Relaxed surfaces of BiGd17O27 (P3)

Miller indices refer to the conventional cell with roughly a = 5.9 Å, c = 23.3 Å. A slab's termination, or an adsorbate's site, needn't be the most stable one. Unless it was free, the lattice is the bulk crystal's, which may come from another functional.

A (10-13) slab (3 Bi, 51 Gd and 81 O atoms, net moment 21 μB), relaxed in r2SCAN with the first 45 atoms held:
135
Lattice="5.8847 0 0 2.9424 27.725 0 0 0 26.4816" pbc="T T F"
O 6.813 15.194 11.941
O 0.857 2.976 12.022
O 2.09 6.04 12.011
O 6.734 9.095 12
O 2.071 12.131 11.985
O 5.027 27.637 12.036
O 3.798 18.446 12.094
O 5.035 21.523 12.068
O 3.799 24.576 12.051
Gd 5.885 0.768 12.341
Gd 2.942 3.832 12.33
Gd 5.885 6.891 12.316
Gd 2.942 9.927 12.286
Gd 5.885 13.016 12.292
Gd 2.942 16.185 12.35
Gd 5.885 19.329 12.393
Gd 2.942 22.364 12.362
Gd 5.885 25.431 12.353
O 4.127 14.402 13.14
O 4.18 8.277 13.237
O 4.648 11.334 13.191
O 4.172 2.158 13.26
O 4.654 5.219 13.253
O 7.134 17.646 13.303
O 7.592 20.704 13.306
O 7.118 23.761 13.283
O 7.597 26.821 13.27
Gd 2.942 12.697 14.117
Gd 2.942 0.49 14.194
Gd 5.885 3.552 14.181
Gd 2.942 6.618 14.172
Gd 5.885 9.686 14.163
Bi 5.885 15.861 14.173
Gd 2.942 19.039 14.237
Gd 5.885 22.106 14.228
Gd 2.942 25.154 14.207
O 0.856 1.34 14.497
O 2.083 4.406 14.484
O 0.856 7.466 14.464
O 2.108 10.502 14.45
O 6.714 13.515 14.481
O 3.779 16.829 14.54
O 5.027 19.892 14.535
O 3.795 22.943 14.521
O 5.031 26.002 14.509
O 4.972 2.668 7.919
O 3.855 5.732 7.906
O 4.984 8.8 7.892
O 3.853 11.854 7.884
O 4.972 14.888 7.869
O 6.851 21.066 7.926
O 7.894 24.248 7.943
O 6.791 27.33 7.932
O 3.992 17.967 8.049
Gd 5.762 6.731 8.142
Gd 3.068 9.789 8.129
Gd 5.774 12.821 8.094
Gd 3.076 15.896 8.15
Gd 5.757 0.599 8.167
Gd 3.065 3.664 8.152
Gd 5.9 19.083 8.238
Gd 2.81 22.192 8.193
Gd 5.996 25.262 8.179
O 7.129 17.255 8.82
O 1.246 11.151 8.933
O 1.719 14.201 8.884
O 1.711 1.968 8.969
O 1.229 5.032 8.956
O 1.716 8.094 8.952
O 4.65 23.552 8.976
O 4.164 26.625 8.985
O 4.154 20.529 9.056
Gd 5.95 15.564 9.834
Gd 2.89 0.294 9.919
Gd 5.934 3.358 9.905
Gd 2.893 6.417 9.892
Gd 5.94 9.487 9.883
Gd 2.907 12.554 9.879
Bi 2.979 18.742 9.895
Gd 2.986 24.946 9.93
Gd 5.838 21.876 9.964
O 5.062 1.016 10.248
O 3.76 4.077 10.236
O 5.064 7.143 10.223
O 3.767 10.205 10.207
O 5.105 13.233 10.185
O 3.752 16.19 10.252
O 6.527 19.6 10.297
O 7.997 22.618 10.269
O 6.701 25.675 10.258
O 5.09 9.413 16.241
O 3.763 0.239 16.286
O 5.072 3.299 16.275
O 3.774 6.357 16.26
O 3.675 12.516 16.279
O 6.694 15.807 16.272
O 2.149 18.797 16.334
O 6.711 21.839 16.312
O 8.01 24.9 16.299
Gd 5.938 0.957 16.616
Gd 2.897 4.018 16.6
Gd 5.947 7.075 16.578
Gd 2.926 10.149 16.572
Gd 5.903 13.346 16.596
Gd 5.85 19.495 16.639
Gd 2.998 22.559 16.639
Gd 5.837 25.623 16.628
Gd 3.008 16.449 16.684
O 1.241 5.407 17.537
O 1.74 8.473 17.515
O 1.253 11.566 17.47
O 1.718 2.344 17.55
O 4.274 14.788 17.59
O 4.669 17.832 17.61
O 4.187 20.891 17.585
O 4.661 23.947 17.572
O 4.175 27.008 17.565
Gd 3.083 6.774 18.34
Gd 5.807 9.823 18.318
Gd 3.07 0.651 18.37
Gd 5.769 3.712 18.356
Bi 2.953 12.939 18.36
O 7.003 14.143 18.362
Gd 6.021 16.157 18.392
Gd 2.832 19.215 18.414
Gd 6.013 22.252 18.393
Gd 2.823 25.312 18.381
O 3.933 10.833 18.509
O 4.979 1.645 18.603
O 3.86 4.706 18.589
O 4.995 7.768 18.569
O 2.042 17.147 18.644
O 6.799 20.187 18.639
O 7.926 23.243 18.629
O 6.8 26.308 18.615

A (0001) slab (1 Bi, 17 Gd and 27 O atoms, net moment 7 μB), relaxed in r2SCAN with the first 27 atoms held:
45
Lattice="5.8847 0 0 -2.9424 5.0963 0 0 0 37.7738" pbc="T T F"
Gd 0 3.398 12.117
Gd 2.942 1.699 12.931
O 0.852 1.916 13.79
O -1.709 3.4 13.79
O 0.857 4.876 13.79
Gd 0 0 14.67
Gd 0 3.398 15.462
O 1.712 0.002 16.335
O 5.027 1.481 16.335
O 2.088 3.613 16.335
Gd 2.942 1.699 17.218
Gd 0 0 18.008
O 3.799 0.215 18.884
O 1.229 1.699 18.884
O 3.799 3.182 18.884
Gd 0 3.398 19.768
Gd 2.942 1.699 20.555
O -0.86 1.917 21.434
O 1.712 3.393 21.434
O -0.852 4.882 21.434
Gd 0 0 22.312
Gd 0 3.398 23.108
O 0.849 1.478 23.976
O -2.087 3.622 23.976
O 1.237 5.092 23.976
Gd 2.942 1.699 24.828
Gd 0 0 25.662
Bi 0 3.398 7.858
O 0.822 1.769 8.853
O -1.821 3.5 8.853
O 0.999 4.923 8.853
Gd 2.942 1.699 9.687
Gd 0 0 10.251
O 2.015 0.248 11.278
O 4.662 1.621 11.278
O 2.15 3.227 11.278
O 2.114 0.172 26.519
O 4.679 1.745 26.519
O 2.034 3.18 26.519
Gd 0 3.398 27.584
Gd 2.942 1.699 28.1
O 0.892 1.749 29.035
O -1.874 3.449 29.035
O 0.982 4.995 29.035
Gd 0 0 29.746

A (10-10) slab (3 Bi, 51 Gd and 81 O atoms, net moment 21 μB), relaxed in r2SCAN with the first 45 atoms held:
135
Lattice="5.8847 0 0 0 23.1284 0 0 0 29.4172" pbc="T T F"
O 3.779 1.387 12.786
O 2.088 9.022 12.798
O 3.798 16.663 12.789
Bi 0 0.376 13.013
Gd 0 4.803 13.013
O 4.175 6.477 13.011
Gd 0 8.148 13.013
Gd 0 12.454 13.013
O 1.712 14.12 13.018
Gd 0 15.794 13.013
Gd 0 20.095 13.013
O 4.127 21.718 12.957
O 2.092 3.939 13.232
O 3.799 11.57 13.229
O 2.071 19.188 13.246
O 0.852 6.477 14.495
O 5.025 14.12 14.494
O 0.829 21.718 14.564
Gd 2.942 2.288 14.712
O 4.65 3.939 14.716
Gd 2.942 5.617 14.712
Gd 2.942 9.905 14.712
O 1.229 11.57 14.712
Gd 2.942 13.241 14.712
Gd 2.942 17.515 14.712
O 4.648 19.188 14.691
Gd 2.942 20.835 14.712
O 5.027 9.022 14.93
O 0.849 16.663 14.933
O 0.856 1.387 14.95
O 2.085 3.939 16.189
O 3.799 11.57 16.196
O 2.108 19.188 16.2
O 4.192 1.387 16.4
Gd 0 3.063 16.411
Gd 0 7.356 16.411
O 1.712 9.022 16.409
Gd 0 10.695 16.411
Gd 0 14.999 16.411
O 4.18 16.663 16.415
Gd 0 18.348 16.411
Gd 0 22.77 16.411
O 3.799 6.477 16.631
O 2.09 14.12 16.625
O 3.87 21.718 16.616
O 4.123 9.795 7.751
O 1.895 17.639 7.805
O 1.631 1.926 7.907
Gd 2.671 4.04 7.917
O 1.652 6.039 7.854
Gd 3.161 11.823 7.902
O 4.254 13.809 7.878
Bi 2.971 0.236 7.994
Gd 2.858 7.982 8.069
Gd 3.066 15.761 8.07
Gd 2.809 19.707 8.098
O 1.461 21.852 8.133
O 4.794 3.971 8.32
O 1.033 11.648 8.342
O 4.907 19.261 8.346
O 1.715 14.729 9.347
O 4.129 6.969 9.407
Gd 0.041 5.636 9.52
Gd 5.73 10.005 9.522
Gd 5.834 13.33 9.511
Gd 0.222 17.633 9.523
O 3.771 21.744 9.482
Gd 0.008 2.328 9.554
Gd 5.838 20.927 9.631
O 3.79 1.308 9.795
O 1.688 3.976 9.804
O 1.844 8.858 9.752
O 4.11 11.695 9.819
O 4.068 16.529 9.801
O 1.736 19.379 9.905
O 5.038 3.932 11.102
O 0.798 11.58 11.106
O 5.117 19.179 11.132
O 1.23 1.396 11.284
Gd 2.927 15.027 11.336
Gd 2.905 22.75 11.33
Gd 2.973 3.027 11.376
Gd 2.956 7.377 11.355
O 4.596 9.114 11.359
Gd 2.858 10.71 11.389
O 1.312 16.757 11.378
Gd 3.046 18.354 11.413
O 0.868 6.471 11.529
O 5.019 14.134 11.541
O 0.871 21.781 11.587
O 0.826 1.363 17.858
O 5.019 9.012 17.88
O 0.866 16.653 17.884
Gd 3.034 4.808 18.029
O 1.301 6.401 18.045
Gd 2.85 12.436 18.036
Bi 2.905 0.443 18.07
Gd 2.927 8.13 18.087
O 4.592 14.019 18.056
Gd 2.957 15.767 18.069
Gd 2.971 20.147 18.059
O 1.172 21.737 18.118
O 5.091 3.959 18.286
O 0.79 11.561 18.32
O 5.006 19.156 18.333
O 1.706 3.797 19.527
O 4.042 6.627 19.617
O 4.1 11.448 19.604
O 1.69 19.119 19.593
O 1.837 14.27 19.663
O 3.817 21.734 19.717
Gd 5.806 2.265 19.841
Gd 0.198 5.544 19.907
Gd 5.831 9.829 19.911
Gd 5.713 13.147 19.903
Gd 0.035 17.453 19.903
Gd 5.859 20.726 19.881
O 3.752 1.407 20.044
O 4.144 16.105 20.022
O 1.723 8.449 20.07
O 4.863 3.946 21.076
O 1.021 11.505 21.084
O 4.791 19.089 21.124
Gd 2.75 22.906 21.326
O 1.403 1.492 21.438
Gd 2.748 3.49 21.354
Gd 3.054 7.405 21.355
Gd 2.848 15.129 21.359
Gd 3.149 11.312 21.521
Gd 2.65 19.061 21.49
O 1.836 5.562 21.628
O 4.258 9.335 21.553
O 1.643 17.06 21.563
O 1.559 21.121 21.592
O 4.115 13.324 21.688
